Relaxed structures from a DFT study of these cases:
- W on Ga's site near the interface of amorphous Al2O3 on amorphous InGa3Zn2O8
- W on Ga's site with added H near the interface of amorphous Al2O3 on amorphous InGa3Zn2O8

They can include metastable forms and reference structures, such as a clean host or a free molecule. Learned potentials proposed many of the starting structures, and made any amorphous part.

A periodic cell (Al52Ga29In10O158WZn20, charge +1), relaxed in r2SCAN:
270
Lattice="11 0 0 0 11 0 0 0 25.3497" pbc="T T T"
Ga 8.356 3.887 0.233
O 7.86 9.379 0.228
O 0.279 9.911 0.286
In 2.505 3.902 0.447
Zn 7.567 0.334 0.702
Zn 3.609 0.67 0.68
O 5.606 7.197 0.749
Ga 9.583 9.089 0.919
Ga 5.532 5.229 0.963
Ga 3.428 7.343 1.008
O 8.955 5.445 1.148
O 5.791 3.186 1.217
O 3.676 5.47 1.171
In 10.98 6.186 1.233
O 1.508 7.731 1.199
O 8.971 2.797 1.616
O 2.996 2.281 1.673
Zn 10.915 2.868 1.698
O 3.299 10.092 1.723
O 0.369 0.988 1.777
Zn 1.444 9.718 1.897
O 8.99 10.551 2.129
O 6.27 0.34 2.164
O 0.8 4.457 2.311
O 9.861 7.785 2.311
Ga 6.027 2.076 2.621
O 5.999 5.487 2.803
Zn 8.303 6.378 2.755
O 3.924 7.811 2.791
O 7.264 7.973 3.108
Ga 10.286 0.373 3.162
Zn 8.681 3.626 3.287
Ga 5.622 7.267 3.312
Ga 2.811 1.982 3.447
Ga 3.855 9.844 3.445
In 7.29 9.994 3.436
O 0.381 9.824 3.6
O 4.634 2.512 3.868
Zn 4.769 4.546 3.903
O 0.957 6.705 3.868
Ga 10.718 8.062 3.927
O 7.253 2.415 3.971
O 2.861 0.319 4.133
Ga 1.273 4.8 4.065
O 9.992 1.849 4.287
O 8.718 5.205 4.289
Zn 2.794 7.127 4.331
O 5.428 9.768 4.385
O 1.758 2.938 4.566
O 3.117 5.201 4.712
O 8.649 10.66 4.91
O 2.977 8.89 5.06
Zn 1.611 10.299 5.129
Ga 8.3 1.49 5.236
O 5.188 7.203 5.16
Ga 5.483 2.406 5.56
O 5.872 4.226 5.63
O 10.035 7.985 5.599
Zn 10.697 2.915 5.838
O 0.531 4.691 5.811
Ga 4.673 8.836 5.953
O 6.65 1.126 6.17
In 7.791 4.947 6.175
Zn 4.788 5.848 6.405
O 8.752 2.852 6.507
In 2.462 3.851 6.511
Zn 10.724 6.316 6.529
In 9.086 9.514 6.645
O 4.042 2.402 6.749
O 0.578 10.287 6.707
O 4.554 10.375 7.021
O 7.063 9.099 7.155
O 0.972 2.478 7.409
O 9.167 5.737 7.425
O 1.293 7.058 7.42
Ga 6.333 10.767 7.441
O 6.308 5.945 7.639
Zn 1.532 0.619 7.682
O 3.652 5.08 7.803
O 4.246 7.948 7.833
Ga 0.808 8.745 7.786
O 8.785 0.221 8
Ga 4.434 1.824 8.447
In 8.009 2.19 8.478
O 10.05 8.838 8.461
Zn 2.802 6.726 8.596
In 6.264 7.769 8.726
Ga 3.863 9.685 8.687
O 3.119 0.64 8.847
O 6.114 1.108 8.759
Ga 5.444 4.734 8.89
O 2.04 9.348 8.974
O 7.158 3.978 9.129
Ga 0.373 2.706 9.173
Zn 8.911 5.101 9.186
O 9.664 3.198 9.52
O 0.269 0.84 9.592
O 4.49 3.217 9.648
O 5.532 9.621 9.591
Ga 9.622 10.871 9.647
O 1.615 3.896 9.852
O 7.853 7.213 9.973
Ga 9.56 7.88 10.009
O 5.291 6.067 10.202
O 10.3 6.228 10.185
Zn 1.881 10.97 10.306
O 8.25 0.925 10.518
Zn 6.34 0.082 10.637
O 2.435 6.823 10.696
Ga 3.095 3.26 10.824
O 10.021 9.505 10.889
In 0.801 5.321 11.193
Zn 7.177 5.839 11.23
O 3.052 9.823 11.288
O 2.452 1.672 11.49
In 9.117 2.516 11.632
Ga 4.186 6.335 11.677
Ga 2.244 8.347 11.903
O 5.382 0.952 12.126
O 10.947 3.396 12.107
O 8.145 4.41 12.064
O 3.468 4.592 12.07
Zn 3.677 0.179 12.523
O 6.051 6.863 12.523
O 10.335 0.728 12.698
Ga 1.045 1.498 12.746
O 8.455 8.502 12.708
Ga 10.114 9.688 12.77
O 0.654 8.415 12.939
O 3.515 7.509 12.993
O 0.608 5.64 13.239
W 6.794 8.375 13.357
O 1.969 0.021 13.498
Ga 6.229 1.843 13.452
O 8.102 2.02 13.603
O 6.045 3.665 13.657
Zn 4.171 4.147 13.781
Al 7.84 4.171 13.794
Al 0.143 4.042 13.863
O 1.332 2.72 14.031
O 6.585 10.082 14.047
Al 0.672 7.103 14.19
O 9.722 10.101 14.545
O 9.5 4.031 14.571
Ga 9.394 0.958 14.7
O 7.498 5.66 14.782
Al 3.726 7.54 14.831
O 4.216 5.748 14.992
O 5.776 7.713 15.045
O 3.41 9.337 15.117
O 5.518 1.447 15.182
O 2.062 6.831 15.201
O 10.303 7.32 15.238
Al 2.043 10.493 15.155
O 3.295 3.474 15.497
Al 6.438 10.972 15.549
Al 5.88 5.869 15.62
Al 8.765 6.553 15.742
Al 1.504 2.527 15.809
O 0.812 4.317 15.774
Al 2.509 5.172 15.819
O 10.536 1.944 15.887
O 8.059 0.433 16.03
Al 10.005 9.014 15.972
O 2.329 0.977 16.055
O 0.736 9.652 16.055
Al 4.79 2.782 16.213
O 8.336 8.267 16.185
Al 9.836 3.617 16.379
O 5.836 4.202 16.484
O 5.733 9.822 16.625
Al 6.662 8.278 16.777
Al 4.075 9.35 16.782
O 9.039 5.235 16.921
O 8.14 2.931 16.981
O 4.058 7.626 16.978
O 6.734 6.443 17.163
Al 7.362 4.485 17.364
Al 8.04 1.297 17.577
O 2.609 5.318 17.569
O 4.366 2.008 17.695
O 2.945 10.226 17.675
O 1.616 2.619 17.752
Al 1.201 9.656 17.799
Al 2.749 1.059 17.93
Al 2.913 6.974 18.149
O 10.286 9.168 18.133
O 10.406 3.521 18.187
O 1.477 7.983 18.246
O 6.592 0.665 18.352
Al 1.276 4.368 18.381
O 9.453 0.884 18.535
O 6.933 8.573 18.513
O 0.983 0.267 18.582
Al 0.012 1.857 18.551
O 0.21 5.769 18.606
Al 9.55 5.102 18.967
Al 7.338 6.873 18.966
Al 10.837 7.476 18.982
O 7.59 4.838 19.083
O 9.085 6.907 19.098
Al 5.197 1.601 19.244
Al 6.449 10.093 19.434
Al 9.548 10.297 19.368
O 4.783 9.385 19.64
O 3.459 0.975 19.689
O 3.545 6.806 19.765
O 6.055 2.942 20.145
O 1.986 4.272 20.081
O 6.04 6.472 20.11
O 8.052 10.152 20.243
O 0.57 1.947 20.255
Al 1.081 0.196 20.489
Al 6.221 4.73 20.548
O 5.777 0.493 20.641
Al 4.984 7.866 20.631
O 2.18 9.77 20.595
O 9.872 4.726 20.682
O 0.265 7.528 20.701
Al 3.856 10.501 20.687
Al 3.032 5.527 20.842
O 10.537 10.364 20.788
Al 1.406 3.06 21.269
O 4.456 4.629 21.406
Al 6.656 1.837 21.503
Al 1.808 8.182 21.548
Al 0.127 5.851 21.557
O 6.336 8.654 21.573
O 1.884 6.278 21.941
O 3.677 8.212 21.885
Al 7.706 9.612 21.903
O 8.339 2.37 21.969
O 7.271 4.903 22.042
Al 8.955 4.234 22.152
O 1.1 0.447 22.283
O 2.78 2.477 22.275
O 0.501 4.01 22.406
O 3.996 10.943 22.495
Al 10.719 10.211 22.606
Al 4.216 3.427 22.69
O 9.188 9.079 22.726
O 9.851 6.044 22.781
O 7.191 0.136 22.856
O 5.707 2.49 22.858
O 0.911 8.865 23.048
Al 2.574 0.848 23.063
O 5.079 6.405 23.444
Al 8.542 1.404 23.471
Al 6.652 5.779 23.462
Al 4.282 7.922 23.491
Al 5.462 10.815 23.529
Al 9.316 7.492 23.555
O 10.031 0.501 23.888
O 9.322 3.755 23.944
Al 0.087 3.978 24.082
O 7.648 7.13 24.051
O 5.459 9.152 24.144
O 4.104 3.511 24.449
O 2.956 8.027 24.645
O 2.156 0.564 24.714
Al 5.755 2.61 24.78
O 6.691 4.59 24.84
Al 1.131 8.406 24.789
O 5.174 0.878 24.902
O 7.583 1.939 24.875
O 0.974 5.181 24.996
O 10.343 7.716 24.987
O 0.559 2.61 25.1
Al 6.643 8.206 25.081
Al 0.449 0.765 25.247

A periodic cell (Al52Ga29In10O158WZn20, charge +2, net moment 1 μB), relaxed in r2SCAN:
270
Lattice="11 0 0 0 11 0 0 0 25.3497" pbc="T T T"
Ga 8.364 3.889 0.222
O 7.862 9.387 0.221
O 0.287 9.918 0.282
In 2.52 3.912 0.433
Zn 7.549 0.338 0.687
Zn 3.614 0.682 0.674
O 5.609 7.207 0.726
Ga 9.589 9.104 0.907
Ga 5.545 5.242 0.961
Ga 3.443 7.351 1.007
O 8.954 5.455 1.134
O 5.797 3.204 1.21
O 3.687 5.477 1.173
In 10.982 6.198 1.219
O 1.52 7.737 1.198
O 8.988 2.808 1.609
O 2.999 2.293 1.669
Zn 10.933 2.883 1.686
O 3.302 10.11 1.729
O 0.382 1.001 1.768
Zn 1.449 9.719 1.893
O 8.991 10.561 2.122
O 6.272 0.362 2.169
O 0.791 4.481 2.314
O 9.862 7.798 2.302
Ga 6.029 2.1 2.616
Zn 8.303 6.401 2.73
O 6 5.508 2.808
O 3.934 7.824 2.797
Ga 10.291 0.389 3.14
O 7.264 7.987 3.118
Zn 8.686 3.662 3.259
Ga 5.625 7.282 3.34
Ga 2.803 1.998 3.442
Ga 3.859 9.871 3.448
In 7.292 10.009 3.425
O 0.379 9.838 3.596
O 4.629 2.543 3.858
Zn 4.746 4.573 3.883
O 0.948 6.73 3.89
Ga 10.704 8.082 3.924
O 7.251 2.464 3.965
O 2.862 0.341 4.147
Ga 1.261 4.827 4.064
O 9.993 1.854 4.275
O 8.732 5.234 4.273
Zn 2.786 7.153 4.322
O 5.431 9.789 4.389
O 1.749 2.961 4.561
O 3.11 5.226 4.719
O 8.63 10.683 4.912
O 2.977 8.908 5.071
Zn 1.601 10.308 5.121
Ga 8.299 1.519 5.211
O 5.198 7.226 5.191
Ga 5.482 2.445 5.542
O 5.866 4.265 5.633
O 10.025 8.012 5.603
Zn 10.714 2.915 5.804
O 0.521 4.708 5.816
Ga 4.674 8.866 5.949
O 6.646 1.164 6.149
In 7.791 4.966 6.14
Zn 4.788 5.858 6.422
O 8.756 2.881 6.49
In 2.453 3.875 6.501
Zn 10.697 6.33 6.511
In 9.082 9.544 6.636
O 4.035 2.432 6.728
O 0.56 10.304 6.703
O 4.564 10.386 7.038
O 7.06 9.123 7.156
O 0.971 2.478 7.395
O 9.121 5.793 7.415
O 1.234 7.085 7.444
Ga 6.348 10.805 7.407
Zn 1.542 0.625 7.663
O 6.278 5.963 7.695
O 3.631 5.099 7.814
Ga 0.782 8.779 7.799
O 4.236 7.97 7.886
O 8.744 0.243 7.991
Ga 4.415 1.851 8.419
In 8.013 2.222 8.448
O 10.031 8.924 8.517
Zn 2.77 6.747 8.554
O 6.104 1.153 8.723
In 6.264 7.816 8.719
Ga 3.869 9.709 8.71
O 3.114 0.66 8.845
Ga 5.432 4.744 8.922
O 2.032 9.374 8.972
Ga 0.352 2.696 9.146
O 7.147 3.985 9.156
Zn 8.878 5.115 9.162
O 9.657 3.218 9.509
O 0.241 0.834 9.587
O 4.461 3.223 9.649
O 5.535 9.661 9.632
Ga 9.603 10.853 9.633
O 1.571 3.896 9.851
O 7.811 7.281 10.01
Ga 9.53 7.904 10.036
O 10.249 6.242 10.168
O 5.278 6.017 10.306
Zn 1.865 10.972 10.295
O 8.241 0.948 10.504
Zn 6.321 0.212 10.556
O 2.352 6.825 10.692
Ga 3.044 3.238 10.801
O 9.926 9.516 10.957
In 0.706 5.296 11.198
Zn 7.158 5.867 11.239
O 3.058 9.823 11.28
O 2.423 1.65 11.475
In 9.106 2.534 11.614
Ga 3.994 6.266 11.592
Ga 2.253 8.362 11.925
O 5.386 0.971 12.106
O 10.92 3.409 12.123
O 8.147 4.448 12.058
O 3.381 4.544 12.083
Zn 3.679 0.2 12.499
O 6.184 7.099 12.489
O 10.346 0.723 12.724
Ga 1.051 1.483 12.764
Ga 10.178 9.688 12.826
O 3.552 7.468 12.956
O 8.684 8.31 12.957
O 0.694 8.427 12.981
O 0.564 5.66 13.246
Ga 6.241 1.866 13.428
O 1.995 0.011 13.496
O 8.111 2.037 13.579
O 6.058 3.687 13.648
W 7.004 8.272 13.57
Zn 4.18 4.152 13.768
Al 7.857 4.189 13.785
Al 0.147 4.05 13.884
O 1.348 2.728 14.019
O 6.61 10.051 13.967
Al 0.669 7.102 14.224
O 9.497 4.035 14.589
O 9.762 10.118 14.594
Ga 9.411 0.969 14.697
O 7.518 5.718 14.742
Al 3.744 7.522 14.806
O 4.262 5.751 14.979
O 5.528 1.427 15.14
O 5.836 7.687 15.102
O 3.458 9.316 15.093
O 2.096 6.814 15.179
Al 2.091 10.484 15.156
O 10.346 7.313 15.338
O 3.325 3.476 15.483
Al 6.455 10.946 15.493
Al 5.905 5.847 15.658
Al 1.52 2.526 15.799
O 0.839 4.32 15.756
Al 2.532 5.161 15.815
Al 8.793 6.538 15.774
O 10.556 1.95 15.877
O 8.054 0.442 16.001
O 2.359 0.983 16.034
Al 10.041 9.026 16.026
O 0.791 9.634 16.042
O 8.296 8.286 16.075
Al 4.814 2.763 16.194
Al 9.829 3.592 16.393
O 5.873 4.184 16.475
O 5.768 9.809 16.597
Al 6.674 8.266 16.825
Al 4.112 9.338 16.775
O 9.036 5.206 16.927
O 8.149 2.904 17.003
O 4.09 7.615 16.979
O 6.773 6.427 17.183
Al 7.376 4.45 17.404
Al 8.035 1.261 17.578
O 2.635 5.313 17.561
O 2.973 10.229 17.637
O 4.398 1.997 17.678
O 1.637 2.615 17.737
Al 1.244 9.653 17.782
Al 2.777 1.059 17.915
Al 2.934 6.967 18.147
O 10.279 9.158 18.066
O 10.423 3.509 18.183
O 1.497 7.982 18.241
O 6.605 0.629 18.369
Al 1.304 4.358 18.377
O 9.479 0.865 18.498
Al 0.031 1.844 18.537
O 6.977 8.559 18.536
O 1.005 0.255 18.562
O 0.233 5.756 18.58
Al 9.58 5.087 18.97
Al 7.365 6.851 18.998
Al 10.867 7.457 18.97
O 7.614 4.829 19.108
O 9.114 6.896 19.077
Al 5.22 1.575 19.235
Al 9.573 10.291 19.344
Al 6.464 10.052 19.504
O 4.772 9.372 19.595
O 3.474 0.967 19.669
O 3.56 6.794 19.761
O 6.073 2.922 20.14
O 2 4.268 20.077
O 6.051 6.459 20.12
O 0.589 1.937 20.238
O 8.095 10.193 20.244
Al 1.107 0.187 20.472
O 5.771 0.472 20.65
Al 6.225 4.711 20.561
Al 4.985 7.861 20.605
O 2.202 9.763 20.581
O 9.898 4.724 20.681
O 0.289 7.512 20.688
Al 3.877 10.494 20.677
Al 3.049 5.519 20.845
O 10.574 10.334 20.758
Al 1.418 3.051 21.261
O 4.47 4.613 21.401
Al 6.674 1.816 21.504
Al 1.826 8.181 21.54
O 6.367 8.719 21.455
Al 0.152 5.843 21.566
O 1.909 6.28 21.944
O 3.7 8.221 21.871
Al 7.739 9.638 21.897
O 8.355 2.373 21.957
O 7.286 4.898 22.041
Al 8.967 4.226 22.142
O 1.109 0.444 22.266
O 2.79 2.467 22.264
O 0.526 4.011 22.401
O 4.002 10.941 22.49
Al 10.738 10.21 22.589
Al 4.226 3.41 22.681
O 9.208 9.083 22.718
O 7.207 0.154 22.846
O 9.872 6.04 22.784
O 5.718 2.478 22.854
O 0.927 8.864 23.039
Al 2.58 0.841 23.054
O 5.098 6.417 23.41
Al 8.57 1.433 23.472
Al 6.665 5.781 23.454
Al 9.334 7.494 23.546
Al 4.288 7.926 23.482
Al 5.473 10.83 23.518
O 10.049 0.508 23.878
O 9.336 3.737 23.933
O 7.66 7.141 24.027
Al 0.101 3.981 24.075
O 5.488 9.153 24.097
O 4.115 3.51 24.44
O 2.972 8.038 24.644
O 2.165 0.563 24.705
Al 5.766 2.615 24.775
O 6.701 4.6 24.833
Al 1.145 8.415 24.784
O 5.193 0.876 24.907
O 7.592 1.952 24.872
O 0.982 5.187 24.991
O 10.354 7.725 24.982
O 0.579 2.616 25.093
Al 6.654 8.212 25.061
Al 0.46 0.772 25.238

A periodic cell (Al52Ga29In10O158WZn20, charge +3), relaxed in r2SCAN:
270
Lattice="11 0 0 0 11 0 0 0 25.3497" pbc="T T T"
O 7.841 9.379 0.216
Ga 8.328 3.887 0.258
O 0.28 9.915 0.281
In 2.519 3.907 0.433
Zn 7.455 0.309 0.615
Zn 3.612 0.677 0.678
O 5.59 7.2 0.7
Ga 9.574 9.11 0.905
Ga 5.536 5.245 0.964
Ga 3.439 7.349 1.01
O 8.942 5.463 1.103
O 5.81 3.213 1.207
O 3.678 5.472 1.176
In 10.975 6.202 1.219
O 1.514 7.734 1.2
O 9.006 2.812 1.611
O 3.003 2.291 1.677
Zn 10.95 2.885 1.693
O 3.291 10.107 1.735
O 0.387 1.001 1.771
Zn 1.44 9.705 1.896
O 8.983 10.553 2.116
O 6.263 0.373 2.171
O 0.781 4.494 2.322
O 9.851 7.794 2.298
Ga 6.023 2.111 2.62
Zn 8.288 6.401 2.709
O 5.992 5.517 2.813
O 3.932 7.818 2.804
Ga 10.279 0.387 3.125
O 7.255 7.986 3.117
Zn 8.71 3.648 3.268
Ga 2.796 2.002 3.449
Ga 5.619 7.287 3.369
In 7.289 10.012 3.407
Ga 3.852 9.881 3.451
O 0.365 9.838 3.597
O 4.621 2.561 3.864
Zn 4.727 4.59 3.884
O 0.93 6.74 3.911
Ga 10.68 8.087 3.927
O 7.241 2.485 3.972
Ga 1.246 4.84 4.072
O 2.857 0.347 4.161
O 9.979 1.857 4.261
O 8.749 5.241 4.25
Zn 2.772 7.161 4.32
O 5.428 9.787 4.385
O 1.732 2.966 4.566
O 3.096 5.235 4.731
O 8.608 10.693 4.913
O 2.97 8.912 5.076
Zn 1.586 10.302 5.115
Ga 8.289 1.526 5.205
O 5.2 7.228 5.221
Ga 5.474 2.467 5.545
O 5.863 4.289 5.645
O 10.01 8.031 5.615
Zn 10.73 2.901 5.779
O 0.506 4.713 5.828
Ga 4.669 8.88 5.944
In 7.8 4.96 6.102
O 6.64 1.194 6.167
O 8.76 2.892 6.479
In 2.441 3.891 6.506
Zn 4.791 5.861 6.457
Zn 10.669 6.336 6.505
In 9.07 9.567 6.639
O 4.026 2.452 6.734
O 0.545 10.317 6.706
O 4.552 10.395 7.04
O 7.047 9.141 7.149
O 0.964 2.469 7.391
O 9.073 5.827 7.403
Ga 6.334 10.823 7.409
O 1.178 7.101 7.474
Zn 1.566 0.629 7.637
O 3.606 5.107 7.839
O 6.244 5.97 7.768
Ga 0.754 8.803 7.812
O 4.216 7.981 7.908
O 8.715 0.252 8.004
Ga 4.405 1.87 8.422
In 7.995 2.233 8.421
Zn 2.741 6.759 8.521
O 10.012 8.978 8.569
O 6.09 1.171 8.73
In 6.257 7.853 8.704
Ga 3.858 9.721 8.714
O 3.104 0.677 8.851
Ga 5.425 4.753 8.984
O 2.018 9.389 8.975
Ga 0.323 2.676 9.128
Zn 8.832 5.126 9.141
O 7.133 3.974 9.193
O 9.637 3.23 9.494
O 0.208 0.831 9.62
O 5.526 9.683 9.63
Ga 9.579 10.843 9.65
O 4.433 3.228 9.674
O 1.516 3.883 9.868
O 7.776 7.332 10.029
Ga 9.507 7.914 10.057
O 10.196 6.242 10.164
Zn 1.846 10.968 10.288
O 5.271 5.982 10.429
Zn 6.322 0.223 10.547
O 8.232 0.954 10.523
O 2.28 6.814 10.703
Ga 2.988 3.212 10.79
O 9.847 9.507 11.034
In 0.629 5.282 11.21
Zn 7.136 5.945 11.262
O 3.051 9.819 11.278
O 2.4 1.624 11.482
In 9.065 2.585 11.569
Ga 3.869 6.189 11.569
Ga 2.267 8.356 11.934
O 8.13 4.515 12.046
O 5.416 0.934 12.144
O 3.293 4.492 12.105
O 10.857 3.426 12.161
Zn 3.684 0.196 12.488
O 6.345 7.38 12.526
O 10.354 0.698 12.793
Ga 1.055 1.465 12.794
O 3.585 7.433 12.93
Ga 10.239 9.683 12.867
O 0.733 8.439 13.025
O 8.847 8.115 13.161
O 0.529 5.68 13.266
Ga 6.252 1.911 13.416
O 2.016 0.003 13.511
O 8.119 2.099 13.564
O 6.049 3.73 13.651
Zn 4.136 4.115 13.767
Al 7.853 4.226 13.756
W 7.2 8.145 13.842
Al 0.131 4.065 13.914
O 1.346 2.743 14.01
O 6.743 9.896 13.959
Al 0.674 7.108 14.26
O 9.46 4.136 14.629
O 7.507 5.869 14.638
O 9.75 10.087 14.627
Ga 9.427 0.96 14.668
Al 3.761 7.507 14.768
O 4.235 5.716 14.979
O 5.535 1.382 15.1
O 5.764 7.615 15.15
O 3.484 9.291 15.1
O 2.115 6.826 15.187
Al 2.13 10.479 15.169
O 10.381 7.31 15.442
O 3.328 3.451 15.49
Al 6.47 10.909 15.466
O 0.856 4.332 15.744
Al 5.866 5.798 15.679
O 10.538 1.973 15.833
Al 1.53 2.538 15.792
Al 2.538 5.162 15.82
Al 8.857 6.452 15.758
O 8.148 8.178 15.871
O 8.052 0.436 15.965
O 2.363 0.992 16.03
O 0.823 9.63 16.04
Al 10.095 9.032 16.056
Al 4.812 2.712 16.179
Al 9.776 3.552 16.415
O 5.894 4.131 16.426
O 5.781 9.77 16.556
Al 4.122 9.324 16.795
O 8.988 5.168 16.94
Al 6.576 8.174 16.854
O 8.12 2.869 17.02
O 4.136 7.613 17.055
O 6.73 6.35 17.205
Al 7.341 4.409 17.444
Al 8.014 1.218 17.574
O 2.644 5.309 17.565
O 2.976 10.238 17.614
O 4.409 1.979 17.677
O 1.627 2.612 17.733
Al 1.269 9.649 17.782
Al 2.777 1.064 17.916
O 10.229 9.138 18.005
O 10.4 3.486 18.18
Al 2.933 6.961 18.169
O 1.486 7.978 18.244
O 6.593 0.578 18.356
Al 1.311 4.351 18.377
O 9.48 0.843 18.463
Al 0.022 1.83 18.541
O 0.221 5.736 18.54
O 6.993 8.512 18.518
O 0.995 0.24 18.552
Al 9.578 5.061 18.969
Al 7.358 6.807 19.029
Al 10.863 7.425 18.967
O 7.614 4.795 19.136
O 9.109 6.871 19.063
Al 5.23 1.538 19.241
Al 9.564 10.28 19.328
O 4.737 9.327 19.55
Al 6.451 9.975 19.549
O 3.451 0.956 19.661
O 3.533 6.771 19.785
O 1.979 4.263 20.083
O 6.026 6.412 20.124
O 0.578 1.921 20.234
O 6.085 2.862 20.167
O 8.097 10.209 20.234
Al 1.108 0.167 20.464
O 5.724 0.414 20.628
Al 6.205 4.654 20.582
Al 4.959 7.829 20.588
O 2.198 9.744 20.567
O 9.911 4.728 20.676
O 0.284 7.476 20.685
O 10.578 10.3 20.733
Al 3.883 10.478 20.662
Al 3.037 5.496 20.871
Al 1.409 3.031 21.259
O 6.385 8.727 21.334
O 4.456 4.574 21.401
Al 1.82 8.174 21.541
Al 6.691 1.709 21.56
Al 0.155 5.823 21.588
O 8.368 2.382 21.94
O 3.698 8.22 21.866
Al 7.724 9.662 21.896
O 7.282 4.891 22.043
O 1.904 6.27 21.97
Al 8.957 4.229 22.11
O 1.093 0.431 22.254
O 2.774 2.448 22.265
O 0.519 3.995 22.401
O 3.98 10.927 22.486
Al 10.719 10.213 22.584
Al 4.22 3.374 22.682
O 9.192 9.087 22.719
O 7.119 0.152 22.78
O 9.855 5.987 22.816
O 5.713 2.458 22.861
Al 2.562 0.821 23.048
O 0.91 8.858 23.032
Al 6.65 5.777 23.446
O 5.082 6.405 23.376
Al 9.325 7.484 23.541
Al 4.27 7.91 23.48
Al 5.452 10.821 23.506
Al 8.756 1.717 23.554
O 10.075 0.557 23.895
O 9.343 3.6 23.922
O 7.645 7.142 24.002
Al 0.112 3.974 24.078
O 5.485 9.134 24.06
O 4.11 3.488 24.441
O 2.96 8.034 24.644
O 2.169 0.55 24.705
Al 5.761 2.602 24.77
O 6.7 4.607 24.827
Al 1.134 8.414 24.782
O 5.212 0.849 24.925
O 7.584 1.969 24.877
O 0.971 5.19 24.991
O 10.342 7.724 24.976
Al 6.641 8.204 25.044
O 0.606 2.62 25.101
Al 0.471 0.767 25.249
